Relaxed surfaces of SnVO2 (R-3m)

Miller indices refer to the conventional cell with roughly a = 3.1 Å, c = 20.2 Å. A slab's termination, or an adsorbate's site, needn't be the most stable one. Unless it was free, the lattice is the bulk crystal's, which may come from another functional.

A (0001) slab (16 O, 8 Sn and 8 V atoms), relaxed in RPBE:
32
Lattice="3.0497 0 0 0 10.9314 0 0 0 28.1822" pbc="T T F"
Sn 0 10.843 7.439
Sn 1.525 2.834 7.453
O 1.525 2.75 9.632
O 0 10.9 9.625
O 0 5.492 9.763
O 1.525 8.213 9.774
V 1.525 6.337 10.622
V 0 9.035 10.642
V 1.525 0.889 10.707
V 0 3.671 10.713
O 0 1.8 11.692
O 1.525 4.493 11.731
O 0 7.232 11.725
O 1.525 9.996 11.708
Sn 0 7.253 14.033
Sn 0 1.793 14.131
Sn 1.525 4.527 14.149
Sn 1.525 9.986 14.052
O 0 1.783 16.474
O 1.525 4.547 16.458
O 0 7.287 16.451
O 1.525 9.979 16.491
V 1.525 2.745 17.541
V 1.525 8.108 17.47
V 0 10.89 17.476
V 0 5.442 17.561
O 0 3.566 18.408
O 1.525 6.288 18.42
O 1.525 0.879 18.558
O 0 9.029 18.551
Sn 1.525 0.937 20.744
Sn 0 8.946 20.73

A (0001) slab with H added as an adsorbate (1 H, 32 O, 16 Sn and 16 V atoms, net moment 0.4 μB), relaxed in RPBE with the first 52 atoms held:
65
Lattice="6.0994 0 0 0 10.9314 0 0 0 28.1822" pbc="T T F"
Sn 1.525 2.834 6.203
Sn 4.575 2.834 6.203
Sn 0 10.843 6.189
Sn 3.05 10.843 6.189
O 1.525 2.75 8.382
O 4.575 2.75 8.382
O 0 10.9 8.375
O 3.05 10.9 8.375
O 0 5.492 8.513
O 3.05 5.492 8.513
O 1.525 8.213 8.524
O 4.575 8.213 8.524
V 1.525 6.337 9.372
V 4.575 6.337 9.372
V 0 9.035 9.392
V 3.05 9.035 9.392
V 1.525 0.889 9.457
V 4.575 0.889 9.457
V 0 3.671 9.463
V 3.05 3.671 9.463
O 0 1.8 10.442
O 3.05 1.8 10.442
O 1.525 4.493 10.481
O 4.575 4.493 10.481
O 0 7.232 10.475
O 3.05 7.232 10.475
O 1.525 9.996 10.458
O 4.575 9.996 10.458
Sn 0 7.253 12.783
Sn 3.05 7.253 12.783
Sn 1.525 9.986 12.802
Sn 4.575 9.986 12.802
Sn 0 1.793 12.881
Sn 3.05 1.793 12.881
Sn 1.525 4.527 12.899
Sn 4.575 4.527 12.899
O 0 1.783 15.224
O 3.05 1.783 15.224
O 1.525 4.547 15.208
O 4.575 4.547 15.208
O 0 7.287 15.201
O 3.05 7.287 15.201
O 1.525 9.979 15.241
O 4.575 9.979 15.241
V 1.525 8.108 16.22
V 4.575 8.108 16.22
V 0 10.89 16.226
V 3.05 10.89 16.226
V 1.525 2.745 16.291
V 4.575 2.745 16.291
V 0 5.442 16.311
V 3.05 5.442 16.311
O 0.012 3.57 17.172
O 3.038 3.57 17.172
O 4.575 6.254 17.186
O 1.525 0.886 17.314
O 4.575 0.879 17.314
O 0 9.044 17.307
O 3.049 9.044 17.307
O 1.525 6.355 17.428
H 1.525 6.355 18.401
Sn 1.525 1.009 19.486
Sn 4.575 1.027 19.482
Sn 3.056 8.948 19.479
Sn 6.093 8.948 19.479

A (0001) slab with OH added as an adsorbate (1 H, 33 O, 16 Sn and 16 V atoms, net moment 0.2 μB), relaxed in RPBE with the first 52 atoms held:
66
Lattice="6.0994 0 0 0 10.9314 0 0 0 28.1822" pbc="T T F"
Sn 1.525 2.834 6.203
Sn 4.575 2.834 6.203
Sn 0 10.843 6.189
Sn 3.05 10.843 6.189
O 1.525 2.75 8.382
O 4.575 2.75 8.382
O 0 10.9 8.375
O 3.05 10.9 8.375
O 0 5.492 8.513
O 3.05 5.492 8.513
O 1.525 8.213 8.524
O 4.575 8.213 8.524
V 1.525 6.337 9.372
V 4.575 6.337 9.372
V 0 9.035 9.392
V 3.05 9.035 9.392
V 1.525 0.889 9.457
V 4.575 0.889 9.457
V 0 3.671 9.463
V 3.05 3.671 9.463
O 0 1.8 10.442
O 3.05 1.8 10.442
O 1.525 4.493 10.481
O 4.575 4.493 10.481
O 0 7.232 10.475
O 3.05 7.232 10.475
O 1.525 9.996 10.458
O 4.575 9.996 10.458
Sn 0 7.253 12.783
Sn 3.05 7.253 12.783
Sn 1.525 9.986 12.802
Sn 4.575 9.986 12.802
Sn 0 1.793 12.881
Sn 3.05 1.793 12.881
Sn 1.525 4.527 12.899
Sn 4.575 4.527 12.899
O 0 1.783 15.224
O 3.05 1.783 15.224
O 1.525 4.547 15.208
O 4.575 4.547 15.208
O 0 7.287 15.201
O 3.05 7.287 15.201
O 1.525 9.979 15.241
O 4.575 9.979 15.241
V 1.525 8.108 16.22
V 4.575 8.108 16.22
V 0 10.89 16.226
V 3.05 10.89 16.226
V 1.525 2.745 16.291
V 4.575 2.745 16.291
V 0 5.442 16.311
V 3.05 5.442 16.311
O 6.098 8.973 17.146
O 0 3.559 17.157
O 3.049 3.58 17.153
O 1.534 6.284 17.155
O 4.565 6.284 17.155
O 1.529 0.882 17.301
O 4.572 0.882 17.303
O 3.049 9.038 17.31
Sn 1.517 0.937 19.496
Sn 4.586 0.936 19.498
Sn 3.054 8.937 19.472
Sn 0.005 8.923 20.096
O 0.001 10.073 21.87
H 6.09 9.54 22.681

A (0001) slab (32 O, 16 Sn and 16 V atoms), relaxed in RPBE with the first 52 atoms held:
64
Lattice="6.0994 0 0 0 10.9314 0 0 0 28.1822" pbc="T T F"
Sn 1.525 2.834 6.203
Sn 4.575 2.834 6.203
Sn 0 10.843 6.189
Sn 3.05 10.843 6.189
O 1.525 2.75 8.382
O 4.575 2.75 8.382
O 0 10.9 8.375
O 3.05 10.9 8.375
O 0 5.492 8.513
O 3.05 5.492 8.513
O 1.525 8.213 8.524
O 4.575 8.213 8.524
V 1.525 6.337 9.372
V 4.575 6.337 9.372
V 0 9.035 9.392
V 3.05 9.035 9.392
V 1.525 0.889 9.457
V 4.575 0.889 9.457
V 0 3.671 9.463
V 3.05 3.671 9.463
O 0 1.8 10.442
O 3.05 1.8 10.442
O 1.525 4.493 10.481
O 4.575 4.493 10.481
O 0 7.232 10.475
O 3.05 7.232 10.475
O 1.525 9.996 10.458
O 4.575 9.996 10.458
Sn 0 7.253 12.783
Sn 3.05 7.253 12.783
Sn 1.525 9.986 12.802
Sn 4.575 9.986 12.802
Sn 0 1.793 12.881
Sn 3.05 1.793 12.881
Sn 1.525 4.527 12.899
Sn 4.575 4.527 12.899
O 0 1.783 15.224
O 3.05 1.783 15.224
O 1.525 4.547 15.208
O 4.575 4.547 15.208
O 0 7.287 15.201
O 3.05 7.287 15.201
O 1.525 9.979 15.241
O 4.575 9.979 15.241
V 1.525 8.108 16.22
V 4.575 8.108 16.22
V 0 10.89 16.226
V 3.05 10.89 16.226
V 1.525 2.745 16.291
V 4.575 2.745 16.291
V 0 5.442 16.311
V 3.05 5.442 16.311
O 0 3.567 17.157
O 3.05 3.566 17.158
O 1.525 6.284 17.169
O 4.575 6.284 17.169
O 1.524 0.882 17.313
O 4.575 0.881 17.313
O 0 9.034 17.299
O 3.05 9.026 17.302
Sn 1.524 0.985 19.486
Sn 4.575 0.98 19.486
Sn 3.05 8.836 19.466
Sn 0 8.893 19.468
